Relaxed structures from a DFT study of the etch step (*Si)2(*SiH)GeF + HF(g) → (*Si)(*SiH)GeF2 + *SiH (HF breaking the Ge-Si back bond; Ge in place of the reacting Si atom) on Si(100)-(2×1), with one H on each dimer atom

They can include metastable forms and reference structures, such as a clean host or a free molecule. Learned potentials proposed many of the starting structures, and made any amorphous part.

A slab (F2GeH24Si55), relaxed in r2SCAN+rVV10 with the first 32 atoms held:
82
Lattice="10.8715 0 0 0 10.8715 0 0 0 25" pbc="T T F"
H 0.806 0.806 6.005
H 6.239 0.804 6
H 1.912 1.912 6.005
H 7.35 1.914 6
H 3.524 3.524 6.005
H 8.957 3.522 6
H 4.63 4.63 6.005
H 10.068 4.632 6
H 0.804 6.239 6
H 6.242 6.242 6.005
H 7.348 7.348 6.005
H 1.914 7.35 6
H 3.522 8.957 6
H 8.959 8.959 6.005
H 4.632 10.068 6
H 10.066 10.066 6.005
Si 0 0 6.928
Si 5.436 0 6.928
Si 2.718 2.718 6.928
Si 8.154 2.718 6.928
Si 0 5.436 6.928
Si 5.436 5.436 6.928
Si 2.718 8.154 6.928
Si 8.154 8.154 6.928
Si 4.077 1.359 8.287
Si 9.513 1.359 8.287
Si 1.359 4.077 8.287
Si 6.795 4.077 8.287
Si 4.077 6.795 8.287
Si 9.513 6.795 8.287
Si 1.359 9.513 8.287
Si 6.795 9.513 8.287
Si 8.131 0.023 9.645
Si 5.458 2.694 9.645
Si 10.851 2.74 9.644
Si 8.176 5.413 9.639
Si 2.695 5.459 9.645
Si 0.023 8.131 9.644
Si 5.411 8.176 9.644
Si 2.74 10.852 9.641
Si 1.358 1.356 10.923
Si 4.076 4.077 10.921
Si 6.799 6.795 10.915
Si 9.516 9.514 10.92
Si 6.794 1.358 11.086
Si 9.509 4.077 11.076
Si 1.361 6.796 11.085
Si 4.072 9.516 11.077
Si 2.722 2.715 12.241
Si 5.444 5.431 12.232
Si 8.155 8.154 12.232
Si 0.007 10.863 12.243
Si 8.161 2.715 12.482
Si 10.857 5.445 12.476
Si 2.709 8.17 12.484
Si 5.433 10.865 12.483
Si 9.586 1.274 13.724
Si 3.997 1.417 13.735
Si 1.377 3.972 13.71
Si 6.734 4.151 13.726
Si 4.188 6.773 13.697
Si 9.435 6.878 13.729
Si 6.873 9.436 13.723
Si 1.279 9.585 13.75
Ge 3.256 4.903 14.853
Si 7.653 5.943 14.95
Si 8.654 10.363 14.943
Si 2.21 0.498 14.968
Si 0.495 2.189 14.96
Si 4.985 3.168 14.953
Si 5.96 7.654 14.958
Si 10.356 8.661 14.963
H 0.112 2.592 16.343
H 8.035 5.561 16.34
F 2.607 7.965 16.28
H 5.572 8.027 16.346
H 8.267 10.75 16.332
H 2.592 0.135 16.361
H 5.323 2.837 16.366
H 10.698 8.283 16.361
F 2.796 5.455 16.517
H 2.646 7.044 16.497

A slab (F2GeH24Si55), relaxed in r2SCAN+rVV10 with the first 32 atoms held:
82
Lattice="10.8715 0 0 0 10.8715 0 0 0 25" pbc="T T F"
H 0.806 0.806 6.006
H 6.239 0.804 6
H 1.912 1.912 6.006
H 7.35 1.914 6
H 3.524 3.524 6.006
H 8.957 3.522 6
H 4.63 4.63 6.006
H 10.068 4.632 6
H 0.804 6.239 6
H 6.242 6.242 6.006
H 7.348 7.348 6.006
H 1.914 7.35 6
H 3.522 8.957 6
H 8.959 8.959 6.006
H 4.632 10.068 6
H 10.066 10.066 6.006
Si 0 0 6.928
Si 5.436 0 6.928
Si 2.718 2.718 6.928
Si 8.154 2.718 6.928
Si 0 5.436 6.928
Si 5.436 5.436 6.928
Si 2.718 8.154 6.928
Si 8.154 8.154 6.928
Si 4.077 1.359 8.287
Si 9.513 1.359 8.287
Si 1.359 4.077 8.287
Si 6.795 4.077 8.287
Si 4.077 6.795 8.287
Si 9.513 6.795 8.287
Si 1.359 9.513 8.287
Si 6.795 9.513 8.287
Si 2.73 0.006 9.632
Si 8.128 0.024 9.642
Si 5.449 2.696 9.647
Si 2.692 5.455 9.646
Si 0.024 8.119 9.642
Si 5.419 8.168 9.636
Si 10.857 2.742 9.652
Si 8.189 5.408 9.651
Si 1.365 1.375 10.949
Si 4.054 4.064 10.932
Si 6.793 6.778 10.922
Si 9.508 9.499 10.903
Si 4.084 9.547 11.023
Si 6.791 1.365 11.081
Si 9.541 4.081 11.106
Si 1.364 6.789 11.091
Si 5.417 5.418 12.233
Si 8.157 8.137 12.229
Si 10.857 10.86 12.214
Si 2.726 2.721 12.309
Si 2.715 8.229 12.402
Si 8.152 2.724 12.475
Si 0.03 5.437 12.547
Si 5.439 10.849 12.464
Si 4.188 6.859 13.604
Si 9.544 1.24 13.69
Si 4.007 1.365 13.748
Si 6.72 4.16 13.726
Si 9.427 6.868 13.743
Si 6.869 9.416 13.713
Si 1.271 9.586 13.703
Si 1.381 3.919 13.839
H 3.232 6.02 14.371
Si 10.363 8.658 14.942
Si 8.642 10.343 14.932
Si 2.183 0.464 14.97
Si 0.416 2.104 14.969
Si 5.136 2.999 15.008
Si 7.627 5.952 14.961
Si 5.93 7.661 14.953
Ge 3.089 4.169 15.582
H 2.551 0.039 16.348
H 5.678 2.485 16.297
H 10.838 2.459 16.34
H 5.512 8.054 16.327
H 10.752 8.293 16.334
H 8.265 10.743 16.319
H 7.998 5.566 16.353
F 3.167 5.555 16.638
F 2.535 3.011 16.8
